Relaxed surfaces of NbSi2 (P6222)

Miller indices refer to the conventional cell with roughly a = 4.8 Å, c = 6.6 Å. A slab's termination, or an adsorbate's site, needn't be the most stable one. Unless it was free, the lattice is the bulk crystal's, which may come from another functional.

A (10-14) slab (21 Nb and 42 Si atoms), relaxed in r2SCAN:
63
Lattice="4.7957 0 0 0 17.8683 0 0 0 25.5103" pbc="T T F"
Si 1.204 17.643 7.151
Si 4.747 11.545 7.775
Si 1.147 4.922 7.973
Nb 3.605 17.131 7.981
Nb 2.408 10.579 8.347
Si 1.191 15.669 8.417
Nb 3.528 3.96 8.482
Si 0.06 9.225 8.759
Si 1.137 2.65 8.926
Si 3.703 14.636 8.942
Si 2.351 8.062 9.193
Si 3.674 1.425 9.276
Nb 1.287 13.178 9.458
Nb 4.73 6.708 9.66
Nb 1.223 0.052 9.916
Si 2.354 5.578 10.023
Si 3.708 11.979 9.981
Si 1.133 10.703 10.532
Si 3.559 16.635 10.464
Si 4.795 4.036 10.688
Si 1.262 15.386 10.957
Nb 3.578 9.47 11.066
Nb 2.412 2.811 11.198
Si 1.214 8.116 11.481
Nb 3.602 14.091 11.511
Si 4.789 1.569 11.644
Si 3.522 6.912 11.914
Si 1.143 12.784 12.032
Si 2.396 0.175 12.239
Nb 1.19 5.571 12.416
Si 3.668 11.562 12.561
Nb 0.012 16.833 12.755
Si 3.668 4.236 12.95
Nb 1.19 10.227 13.094
Si 2.396 15.623 13.272
Si 1.143 3.014 13.478
Si 3.522 8.886 13.596
Si 4.789 14.23 13.866
Nb 3.602 1.707 13.999
Si 1.214 7.682 14.029
Nb 2.412 12.987 14.313
Nb 3.578 6.328 14.444
Si 1.262 0.412 14.553
Si 4.795 11.762 14.822
Si 1.133 5.095 14.978
Si 3.559 17.031 15.047
Si 3.708 3.82 15.53
Si 2.354 10.22 15.487
Nb 1.223 15.747 15.595
Nb 4.73 9.09 15.85
Nb 1.287 2.62 16.052
Si 3.674 14.373 16.235
Si 2.351 7.736 16.317
Si 3.703 1.162 16.568
Si 1.137 13.149 16.584
Si 0.06 6.573 16.751
Nb 3.528 11.838 17.028
Si 1.191 0.13 17.094
Nb 2.408 5.219 17.163
Si 1.147 10.876 17.537
Nb 3.605 16.535 17.529
Si 4.747 4.254 17.735
Si 1.204 16.024 18.36

A (21-32) slab (24 Nb and 48 Si atoms), relaxed in r2SCAN with the first 27 atoms held:
72
Lattice="8.1417 0 0 -2.492 11.3611 0 0 0 26.0669" pbc="T T F"
Nb 1.219 10.528 10.944
Nb 5.47 7.908 11.18
Si 3.733 9.86 11.192
Si 5.123 1.451 11.463
Si 7.567 0.716 11.64
Si -1.295 10.234 11.593
Si 6.536 3.886 11.841
Nb 0.873 3.109 12.124
Si 2.68 1.223 12.183
Nb -0.193 6.169 12.36
Nb 4.057 3.549 12.596
Si 2.32 5.501 12.608
Si 1.219 8.453 12.88
Si 5.435 5.876 13.01
Si 3.662 7.719 13.057
Si 2.631 10.888 13.258
Nb 5.11 10.111 13.541
Si -1.224 8.225 13.6
Nb 6.536 1.811 13.777
Si 0.908 1.142 14.025
Nb 0.153 10.552 14.013
Si -0.193 4.094 14.296
Si 4.022 1.517 14.427
Si 2.25 3.36 14.474
Si 1.219 6.53 14.675
Si 5.505 3.867 15.017
Nb 3.698 5.753 14.958
Si 7.235 2.247 7.683
Si 5.113 5.52 7.712
Si 1.396 3.008 7.952
Nb -0.52 4.887 7.977
Nb -1.603 7.787 8.235
Si 0.876 7.074 8.333
Nb 2.646 5.221 8.452
Si 4.085 7.594 8.739
Si -0.146 10.031 8.669
Si 2.366 9.655 8.764
Si 3.713 1.189 9.104
Nb 6.175 0.519 9.307
Si 5.509 9.936 9.309
Nb 5.167 3.503 9.53
Nb 1.246 0.897 9.723
Si -0.47 2.934 9.882
Si 2.648 3.212 10.136
Si 6.511 5.802 10.073
Si 0.837 5.094 10.228
Si -0.175 8.235 10.423
Nb 2.328 7.491 10.635
Si 4.098 5.566 10.752
Nb 2.635 8.83 15.195
Nb -1.244 6.184 15.413
Si 5.164 8.142 15.483
Si 4.045 11.07 15.744
Si 0.139 8.512 15.814
Si -0.204 2.126 15.949
Si -1.654 10.348 15.875
Nb 2.234 1.36 16.379
Si 1.585 10.916 16.471
Nb 1.138 4.462 16.572
Nb 5.5 1.824 16.837
Si 3.597 3.632 16.767
Si 2.649 6.79 17.107
Si 6.524 4.271 17.231
Si 5.158 6.305 17.423
Si 4.102 9.222 17.58
Nb -1.528 8.441 17.719
Si 0.245 6.563 17.766
Nb 7.942 0.131 17.943
Nb 1.574 8.87 18.131
Si -0.023 2.702 18.209
Si -0.245 10.695 18.226
Si 2.859 11.101 18.555

A (10-15) slab (27 Nb and 54 Si atoms), relaxed in r2SCAN:
81
Lattice="4.7957 0 0 2.3979 21.7835 0 0 0 26.0906" pbc="T T F"
Si 3.443 0.633 7.476
Si 3.629 13.421 7.499
Si 2.375 7.266 7.705
Nb 3.42 21.378 7.954
Nb 4.822 6.266 8.205
Nb 6.031 12.864 8.296
Si 5.813 20.102 8.266
Si 2.463 4.894 8.517
Si 3.614 11.376 8.635
Si 3.662 18.807 8.684
Si 4.719 3.692 8.873
Si 1.313 10.294 9.079
Nb 6.055 17.563 9.091
Nb 2.294 2.318 9.269
Si 3.615 16.241 9.444
Nb 3.693 8.823 9.493
Si 4.701 1.178 9.553
Si 6.111 14.93 9.731
Si 1.309 7.589 9.917
Si 4.735 21.396 10.14
Nb 3.668 13.522 10.286
Si 3.524 6.271 10.374
Nb 2.371 20.156 10.554
Si 5.995 12.192 10.741
Nb 1.17 4.982 10.821
Si 4.813 18.874 10.916
Si 3.696 10.918 11.142
Si 3.6 3.601 11.154
Si 2.427 17.427 11.351
Si 1.103 2.357 11.557
Nb 1.239 9.58 11.613
Nb 4.839 16.171 11.757
Nb 3.549 1.012 11.971
Si 3.571 8.238 12.028
Si 2.433 14.903 12.117
Si 1.289 6.981 12.45
Si 3.616 21.45 12.424
Si 4.829 13.466 12.617
Si 5.9 20.202 12.804
Nb 3.602 5.619 12.874
Nb 2.444 12.224 13.045
Nb 3.602 18.83 13.217
Si 1.105 4.246 13.286
Si 4.829 10.982 13.473
Si 6.084 17.467 13.641
Si 3.616 2.998 13.666
Si 2.433 9.545 13.974
Nb 1.151 1.653 14.12
Si 3.571 16.21 14.062
Nb 4.839 8.277 14.334
Si 3.501 0.308 14.533
Nb 6.035 14.869 14.478
Si 2.427 7.021 14.74
Si 3.696 13.53 14.948
Si 3.6 20.847 14.936
Si 4.813 5.574 15.175
Si 5.995 12.256 15.35
Nb 5.965 19.467 15.27
Nb 2.371 4.292 15.537
Si 3.524 18.177 15.717
Nb 3.668 10.927 15.805
Si 4.735 3.053 15.951
Si 6.105 16.859 16.174
Si 1.315 9.519 16.36
Si 2.303 1.487 16.538
Si 3.615 8.207 16.647
Nb 3.693 15.625 16.597
Nb 4.691 0.347 16.822
Nb 1.259 6.886 17
Si 6.108 14.154 17.012
Si 4.719 20.757 17.218
Si 3.662 5.641 17.406
Si 3.614 13.072 17.456
Si 2.463 19.554 17.574
Si 1.018 4.346 17.824
Nb 6.031 11.584 17.794
Nb 4.822 18.182 17.886
Nb 3.42 3.07 18.136
Si 2.375 17.182 18.386
Si 1.045 2.031 18.615
Si 3.629 11.027 18.591

A (21-32) slab (24 Nb and 48 Si atoms), relaxed in r2SCAN with the first 27 atoms held:
72
Lattice="8.1417 0 0 -2.492 11.3611 0 0 0 26.2442" pbc="T T F"
Nb 2.631 8.813 11.121
Nb -1.259 6.193 11.357
Si 5.145 8.145 11.369
Si 4.044 11.097 11.64
Si 0.118 8.52 11.77
Si -1.655 10.363 11.818
Si -0.193 2.171 12.018
Nb 2.285 1.394 12.302
Si 1.601 10.869 12.36
Nb 1.219 4.455 12.538
Nb 5.47 1.835 12.774
Si 3.733 3.786 12.786
Si 2.631 6.738 13.057
Si 6.847 4.161 13.187
Si 5.075 6.004 13.234
Si 4.044 9.174 13.435
Nb -1.619 8.397 13.718
Si 0.188 6.511 13.777
Nb 7.948 0.096 13.954
Nb 1.565 8.837 14.191
Si -0.172 10.789 14.202
Si 1.219 2.38 14.474
Si 2.943 11.164 14.604
Si 3.662 1.646 14.651
Si 2.631 4.815 14.852
Nb 5.11 4.038 15.135
Si 6.917 2.152 15.194
Si 6.046 1.962 7.067
Si -0.109 0.702 7.66
Si 6.547 4.072 7.872
Nb 0.815 3.131 8.131
Si 2.621 1.243 8.176
Nb -0.175 6.146 8.43
Si 2.268 5.283 8.519
Nb 4.1 3.425 8.562
Si 5.466 5.958 8.911
Si 3.792 7.964 8.938
Si 1.29 8.337 8.857
Si 2.628 10.812 9.284
Si -1.216 8.277 9.479
Nb 5.081 10.174 9.479
Nb 6.541 1.83 9.73
Si 0.894 1.131 9.96
Nb 0.188 10.542 9.95
Si 4.038 1.497 10.332
Si -0.211 4.086 10.257
Si 2.235 3.349 10.379
Si 1.239 6.525 10.601
Nb 3.729 5.772 10.808
Si 5.498 3.872 10.93
Nb 4.052 7.102 15.369
Nb 0.171 4.476 15.563
Si 6.573 6.422 15.668
Si 5.472 9.365 15.906
Si 1.549 6.796 15.989
Si -0.242 8.637 16.044
Si 1.225 0.473 16.408
Nb 1.187 11.012 16.527
Nb 2.576 2.767 16.708
Si 3.004 9.177 16.652
Nb 6.863 0.087 16.938
Si 5.011 1.929 16.941
Si 4.046 5.057 17.293
Si -0.025 2.476 17.366
Si 6.615 4.522 17.569
Si 5.511 7.515 17.736
Nb -0.112 6.727 17.893
Si 1.609 4.771 17.971
Nb -1.273 9.738 18.099
Nb 2.986 7.15 18.311
Si 1.178 8.992 18.386
Si 4.299 9.424 18.706
